Relaxed structures: I-4 ZnAl2Se4(100) on Pm-3m CsPbF3(100)

2 cells of ZnAl2Se4(100) on 5 of CsPbF3(100), with [010] along [012]; the film is strained by −1.1% and −3.1% in the plane and +2.2% along its normal. The learned potential PET-MAD placed the film on the substrate, for up to three pairs of terminations. DFT then relaxed up to 6 Å on each side of the interface, with the rest of the substrate held and the rest of the film rigid, and the same atoms of each slab alone.

The strained slab of I-4 ZnAl2Se4(100) alone (28 Al, 56 Se and 14 Zn atoms), relaxed in r2SCAN+rVV10:
98
Lattice="4.8015 9.603 0 -9.603 4.8015 0 0 0 33.6" pbc="T T F"
Se -8.147 6.792 6.681
Se -5.746 11.594 6.681
Se -4.402 7.768 6.79
Se -2.001 12.57 6.79
Al -6.351 7.268 8.043
Al -3.95 12.069 8.043
Zn 0.24 1.383 8.526
Zn 2.641 6.184 8.526
Al -5.613 3.512 8.637
Al -3.213 8.313 8.637
Se -2 6.559 9.633
Se 0.401 11.361 9.633
Se -0.919 3.182 9.695
Se -5.804 5.537 9.744
Se 1.482 7.984 9.695
Se -3.403 10.338 9.744
Se -6.774 8.971 9.778
Se -4.373 13.773 9.778
Al -2.667 2.463 11.144
Al 0.939 3.674 11.127
Al -0.267 7.265 11.144
Al 3.339 8.475 11.127
Zn -3.886 6.036 11.153
Zn -1.485 10.838 11.153
Se -8.036 6.596 12.485
Se -4.508 7.972 12.533
Se -5.635 11.398 12.485
Se -2.107 12.773 12.533
Se -3.173 4.256 12.633
Se 0.207 5.419 12.573
Se -0.772 9.057 12.633
Se 2.608 10.221 12.573
Zn -0.296 1.268 13.963
Al -5.067 3.66 13.956
Zn 2.105 6.069 13.963
Al -6.287 7.267 13.969
Al -2.667 8.461 13.956
Al -3.886 12.068 13.969
Se -2.029 6.601 15.311
Se 0.372 11.403 15.311
Se -0.917 3.171 15.367
Se -5.791 5.415 15.392
Se 1.484 7.973 15.367
Se -3.39 10.217 15.392
Se -6.782 9.072 15.454
Se -4.382 13.873 15.454
Al -2.686 2.465 16.801
Al 0.935 3.66 16.788
Zn -3.897 6.069 16.795
Al -0.285 7.267 16.801
Al 3.335 8.461 16.788
Zn -1.496 10.87 16.795
Se -8.031 6.601 18.144
Se -5.63 11.403 18.144
Se 0.211 5.415 18.224
Se -4.518 7.973 18.199
Se 2.612 10.217 18.224
Se -2.117 12.774 18.199
Se -3.181 4.271 18.286
Se -0.78 9.072 18.286
Zn -0.296 1.268 19.627
Al -5.067 3.66 19.62
Zn 2.105 6.069 19.627
Al -6.287 7.267 19.634
Al -2.667 8.461 19.62
Al -3.886 12.068 19.634
Se -0.917 3.171 21.031
Se -2.029 6.601 20.976
Se 1.484 7.973 21.031
Se 0.372 11.403 20.976
Se -5.791 5.415 21.056
Se -6.801 9.071 21.112
Se -3.39 10.217 21.056
Se -4.401 13.873 21.112
Al -2.68 2.448 22.459
Al 0.919 3.646 22.469
Zn -3.879 6.087 22.45
Al -0.28 7.25 22.459
Al 3.32 8.447 22.469
Zn -1.478 10.888 22.45
Se -7.948 6.635 23.818
Se -5.548 11.437 23.818
Se 0.192 5.419 23.906
Se -4.63 7.918 23.863
Se 2.593 10.22 23.906
Se -2.229 12.719 23.863
Se -3.16 4.261 23.965
Se -0.759 9.063 23.965
Al -5.288 4.175 24.965
Al -2.887 8.976 24.965
Zn -0.07 0.769 25.073
Zn 2.331 5.571 25.073
Al -6.341 7.312 25.563
Al -3.94 12.114 25.563
Se -5.576 5.447 26.814
Se -3.175 10.249 26.814
Se -7.044 9.034 26.919
Se -4.644 13.835 26.919

The interface (28 Al, 20 Cs, 60 F, 20 Pb, 56 Se and 14 Zn atoms), relaxed in r2SCAN+rVV10:
198
Lattice="4.8015 9.603 0 -9.603 4.8015 0 0 0 53.76" pbc="T T F"
F -2.426 2.401 7.117
F -7.227 7.202 7.117
F -2.426 7.202 7.117
F 2.376 7.202 7.117
F -2.426 12.004 7.117
Cs -9.581 4.804 7.28
Cs -4.78 4.804 7.28
Cs 0.022 4.804 7.28
Cs -4.78 9.606 7.28
Cs 0.022 9.606 7.28
F 0.057 2.371 9.302
F -7.257 4.824 9.308
F -2.455 4.824 9.308
F 2.346 4.824 9.308
F -4.745 7.172 9.302
F 0.057 7.172 9.302
F -2.455 9.626 9.308
F 2.346 9.626 9.308
F -4.745 11.974 9.302
F 0.057 11.974 9.302
Pb -2.368 2.416 9.416
Pb -7.169 7.218 9.416
Pb -2.368 7.218 9.416
Pb 2.434 7.218 9.416
Pb -2.368 12.019 9.416
Cs 0 0 11.956
F -2.401 2.401 11.956
Cs -4.801 4.801 11.956
Cs 0 4.801 11.956
F -7.202 7.202 11.956
F -2.401 7.202 11.956
F 2.401 7.202 11.956
Cs -4.801 9.603 11.956
Cs 0 9.603 11.956
F -2.401 12.004 11.956
F -4.801 2.401 14.357
Pb -2.401 2.401 14.357
F 0 2.401 14.357
F -7.202 4.801 14.357
F -2.401 4.801 14.357
F 2.401 4.801 14.357
Pb -7.202 7.202 14.357
F -4.801 7.202 14.357
Pb -2.401 7.202 14.357
F 0 7.202 14.357
Pb 2.401 7.202 14.357
F -2.401 9.603 14.357
F 2.401 9.603 14.357
F -4.801 12.004 14.357
Pb -2.401 12.004 14.357
Cs 0 0 16.758
F -2.401 2.401 16.758
Cs -4.801 4.801 16.758
Cs 0 4.801 16.758
F -7.202 7.202 16.758
F -2.401 7.202 16.758
F 2.401 7.202 16.758
Cs -4.801 9.603 16.758
Cs 0 9.603 16.758
F -2.401 12.004 16.758
F -4.801 2.401 19.159
Pb -2.401 2.401 19.159
F 0 2.401 19.159
F -7.202 4.801 19.159
F -2.401 4.801 19.159
F 2.401 4.801 19.159
Pb -7.202 7.202 19.159
F -4.801 7.202 19.159
Pb -2.401 7.202 19.159
F 0 7.202 19.159
Pb 2.401 7.202 19.159
F -2.401 9.603 19.159
F 2.401 9.603 19.159
F -4.801 12.004 19.159
Pb -2.401 12.004 19.159
Cs -9.587 4.795 21.482
Cs -4.783 4.81 21.53
Cs -0.021 4.813 21.506
Cs -4.791 9.604 21.521
Cs -0.034 9.626 21.503
F -2.417 2.476 21.635
F -7.171 7.218 21.612
F 2.431 7.175 21.587
F -2.411 7.206 21.666
F -2.381 11.98 21.657
F 2.395 9.631 23.3
F 0.016 2.376 23.356
F -7.199 4.783 23.394
F 2.392 4.799 23.422
F -4.772 7.208 23.449
F -0.015 7.235 23.387
F -4.78 12.031 23.425
F -4.787 2.407 23.452
F -2.392 4.817 23.461
F -2.414 9.608 23.458
Pb -2.386 2.396 23.832
Pb -7.212 7.233 23.816
Pb 2.389 7.219 23.796
Pb -2.394 7.207 23.868
Pb -2.403 12.018 23.854
Se 0.28 4.337 26.355
Se 2.64 9.287 26.502
Se -5.561 10.13 26.48
Se -7.996 5.206 26.569
Al 2.083 4.808 27.719
Al 4.468 9.617 27.861
Zn -0.913 3.703 28.225
Zn 1.45 8.513 28.31
Al -4.386 10.68 28.345
Al -6.783 5.851 28.37
Se -3.166 8.919 29.338
Se -5.565 4.1 29.36
Se -2.084 5.522 29.394
Se -6.954 7.894 29.436
Se 0.306 10.348 29.43
Se 1.663 6.477 29.494
Se -4.593 12.662 29.523
Se -0.712 1.739 29.566
Al -0.239 6.01 30.847
Al -3.829 4.817 30.863
Zn -5.047 8.39 30.876
Al -1.442 9.613 30.871
Al 2.162 10.839 30.87
Zn -2.644 13.176 30.895
Se 0.401 4.139 32.21
Se 2.796 8.949 32.211
Se -3.376 2.982 32.313
Se -8.075 5.52 32.257
Se -0.965 7.763 32.293
Se -5.679 10.324 32.256
Se -4.337 6.608 32.355
Se -1.929 11.398 32.374
Zn -1.465 3.617 33.693
Al 2.147 4.815 33.699
Al -6.236 6.009 33.686
Zn 0.936 8.418 33.693
Al 4.547 9.616 33.699
Al -3.836 10.811 33.686
Se -5.599 4.149 35.041
Se -3.198 8.951 35.041
Se -2.086 5.521 35.097
Se -6.96 7.765 35.122
Se 0.315 10.322 35.097
Se -4.559 12.566 35.122
Se -0.749 1.819 35.184
Se 1.651 6.62 35.184
Al -3.855 4.815 36.531
Al -0.235 6.009 36.518
Zn -5.066 8.418 36.525
Al -1.454 9.616 36.531
Al 2.166 10.811 36.518
Zn -2.665 13.22 36.525
Se 0.403 4.149 37.873
Se -8.088 5.521 37.929
Se 2.804 8.951 37.873
Se -5.687 10.322 37.929
Se -3.359 2.964 37.954
Se -4.35 6.62 38.016
Se -0.958 7.765 37.954
Se -1.95 11.422 38.016
Zn -1.465 3.617 39.357
Al 2.147 4.815 39.364
Al -6.236 6.009 39.35
Zn 0.936 8.418 39.357
Al 4.547 9.616 39.364
Al -3.836 10.811 39.35
Se -5.599 4.149 40.706
Se -3.198 8.951 40.706
Se -0.768 1.818 40.842
Se -2.086 5.521 40.761
Se 1.632 6.619 40.842
Se -6.96 7.765 40.786
Se 0.315 10.322 40.761
Se -4.559 12.566 40.786
Al -3.85 4.798 42.189
Al -0.25 5.995 42.199
Zn -5.048 8.436 42.18
Al -1.449 9.599 42.189
Al 2.151 10.797 42.199
Zn -2.648 13.238 42.18
Se 0.485 4.183 43.548
Se 2.886 8.985 43.548
Se -3.377 2.967 43.636
Se -8.199 5.466 43.593
Se -0.977 7.768 43.636
Se -5.799 10.267 43.593
Se -4.329 6.611 43.695
Se -1.929 11.412 43.695
Al -6.457 6.524 44.695
Al -4.056 11.326 44.695
Zn -1.239 3.119 44.802
Zn 1.162 7.92 44.802
Al 2.093 4.86 45.293
Al 4.494 9.662 45.293
Se -6.745 7.797 46.544
Se -4.345 12.598 46.544
Se -1.011 1.78 46.649
Se 1.389 6.582 46.649
